Relaxed crystal structures

Ca2TaN3 (Cmc21), relaxed in r2SCAN:
{"group": "Cmc2_1", "cell": {"a": 11.34, "b": 6.696, "c": 5.124}, "sites": [["Ca", "8b", 0.1648, 0.1637, 0], ["Ta", "4a", 0, 0.3408, 0.4668], ["N", "4a", 0, 0.3747, 0.0876], ["N", "8b", 0.1428, 0.1914, 0.5249]]}

Sr2TaN3 (Cmcm), relaxed in r2SCAN:
{"group": "Cmcm", "cell": {"a": 9.956, "b": 6.784, "c": 5.738}, "sites": [["Sr", "8g", 0.1672, 0.6549, 0.25], ["Ta", "4c", 0, 0.0923, 0.25], ["N", "4c", 0, 0.3689, 0.25], ["N", "8e", 0.1395, 0, 0]]}
